Relaxed structures from a DFT study of the aqueous equilibrium [Co(NH3)5(H2O)]³⁺ + NH3 ⇌ [Co(NH3)6]³⁺ + H2O

They can include metastable forms and fragments. Learned potentials proposed many of the starting structures.

A dissolved species (1 Co, 18 H and 6 N atoms, charge +3, quintet), relaxed in B3LYP-D4 in a continuum of water:
25
pbc="F F F"
Co 0.018 -0.011 -0.001
N 0.155 -1.888 -0.956
H 1.048 -2.336 -0.722
H -0.589 -2.527 -0.66
H 0.109 -1.819 -1.977
N -1.97 0.122 -0.748
H -2.661 -0.245 -0.087
H -2.222 1.096 -0.941
H -2.088 -0.394 -1.626
N -0.281 1.836 1.01
H -1.277 2.035 1.143
H 0.149 1.833 1.94
H 0.12 2.626 0.495
N 0.716 0.92 -1.782
H 0.886 1.921 -1.65
H 0.044 0.832 -2.55
H 1.596 0.506 -2.106
N 1.994 0.064 0.732
H 2.04 -0.018 1.753
H 2.542 -0.709 0.339
H 2.47 0.934 0.474
N -0.614 -1.051 1.747
H 0.062 -1.771 2.022
H -1.51 -1.525 1.598
H -0.737 -0.43 2.552

A dissolved species (1 Co, 18 H and 6 N atoms, charge +3, quintet), relaxed in B3LYP-D4 in a continuum of water:
25
pbc="F F F"
Co -0.022 0.012 0.011
N 1.468 1.512 0.27
H 2.079 1.293 1.063
H 2.073 1.61 -0.551
H 1.058 2.432 0.457
N 0.49 -0.251 -2.036
H 1.144 -1.027 -2.175
H -0.338 -0.455 -2.605
H 0.927 0.587 -2.433
N -1.376 1.468 -0.69
H -0.9 2.224 -1.193
H -2.081 1.077 -1.323
H -1.877 1.896 0.096
N 1.461 -1.426 0.516
H 2.31 -1.28 -0.039
H 1.74 -1.38 1.501
H 1.143 -2.384 0.336
N -0.502 0.163 2.063
H -0.718 -0.748 2.48
H -1.329 0.756 2.187
H 0.254 0.579 2.617
N -1.547 -1.465 -0.123
H -1.723 -1.759 -1.088
H -2.436 -1.128 0.258
H -1.295 -2.308 0.402

A dissolved species (1 Co, 18 H and 6 N atoms, charge +3, quintet), relaxed in B3LYP-D4 in a continuum of water:
25
pbc="F F F"
Co 0.004 0.001 -0.001
N 0.498 -0.048 2.06
H -0.174 0.491 2.616
H 0.507 -1 2.439
H 1.423 0.358 2.233
N -1.875 -0.79 0.589
H -1.759 -1.656 1.126
H -2.407 -0.142 1.178
H -2.461 -1.018 -0.22
N 1.923 0.694 -0.573
H 1.946 1.71 -0.703
H 2.623 0.466 0.14
H 2.241 0.269 -1.45
N 0.808 -1.952 -0.226
H 0.149 -2.68 0.068
H 1.046 -2.143 -1.204
H 1.665 -2.082 0.321
N -0.763 1.976 0.184
H -1.749 2.036 -0.089
H -0.692 2.333 1.141
H -0.248 2.628 -0.416
N -0.593 0.121 -2.031
H -1.61 0.218 -2.111
H -0.329 -0.716 -2.56
H -0.178 0.926 -2.51

A dissolved species (1 Co, 18 H and 6 N atoms, charge +3, quintet), relaxed in B3LYP-D4 in a continuum of water:
25
pbc="F F F"
Co 0.013 0.013 -0.024
N -0.313 0.632 1.992
H -0.936 1.443 2.057
H -0.726 -0.108 2.567
H 0.572 0.901 2.435
N 1.123 1.776 -0.391
H 0.94 2.169 -1.32
H 2.129 1.584 -0.338
H 0.922 2.511 0.294
N -1.736 1.071 -0.57
H -2.554 0.75 -0.043
H -1.941 0.929 -1.565
H -1.655 2.081 -0.416
N 1.633 -1.138 0.705
H 2.486 -0.571 0.75
H 1.838 -1.951 0.116
H 1.452 -1.49 1.65
N 0.527 -0.636 -1.967
H 1.511 -0.459 -2.193
H 0.362 -1.639 -2.099
H -0.036 -0.144 -2.668
N -1.234 -1.701 0.228
H -1.806 -1.651 1.077
H -0.695 -2.571 0.285
H -1.878 -1.802 -0.563

A dissolved species with 12 outer waters (1 Co, 42 H, 6 N and 12 O atoms, charge +3, singlet), relaxed in B3LYP-D4 in a continuum of water:
61
pbc="F F F"
Co -0.697 0.125 -0.499
N -1.404 -1.693 -0.221
H -0.762 -2.258 0.353
H -2.316 -1.692 0.257
H -1.518 -2.194 -1.109
N -1.322 0.11 -2.38
H -0.721 0.677 -2.985
H -1.326 -0.842 -2.771
H -2.27 0.479 -2.489
N -2.404 0.949 0.064
H -2.7 1.666 -0.608
H -2.324 1.412 0.977
H -3.161 0.265 0.158
N -0.022 0.165 1.353
H -0.055 -0.75 1.806
H 0.959 0.474 1.383
H -0.567 0.801 1.951
N 0.006 1.96 -0.768
H -0.685 2.541 -1.261
H 0.87 1.975 -1.315
H 0.215 2.433 0.114
N 0.995 -0.704 -1.097
H 1.7 -0.01 -1.38
H 0.85 -1.331 -1.891
H 1.427 -1.269 -0.36
O 2.871 0.872 1.144
H 3.029 1.136 0.2
H 3.487 1.394 1.678
O 2.965 -1.852 1.375
H 3.601 -2.176 0.721
H 2.987 -0.865 1.297
O 2.942 4.066 -2.188
H 2.211 4.261 -2.795
H 2.767 4.624 -1.413
O -1.333 -2.793 -3.054
H -0.518 -3.196 -3.39
H -2.04 -3.166 -3.603
O -2.781 -0.847 3.666
H -1.982 -1.432 3.768
H -3.319 -0.998 4.458
O -3.989 -1.344 1.243
H -4.608 -2.085 1.31
H -3.624 -1.22 2.152
O -2.442 3.192 -1.979
H -2.632 3.069 -2.922
H -2.742 4.093 -1.783
O 0.565 -3.131 1.544
H 0.722 -4.083 1.454
H 1.456 -2.704 1.464
O -2.044 1.699 2.968
H -2.326 0.831 3.346
H -1.741 2.23 3.718
O -0.616 -2.445 3.918
H 0.08 -2.042 4.458
H -0.169 -2.709 3.075
O 3.096 1.389 -1.499
H 3.08 2.337 -1.764
H 3.901 0.996 -1.911
O 5.352 0.251 -2.627
H 5.874 -0.254 -1.983
H 5.15 -0.388 -3.328
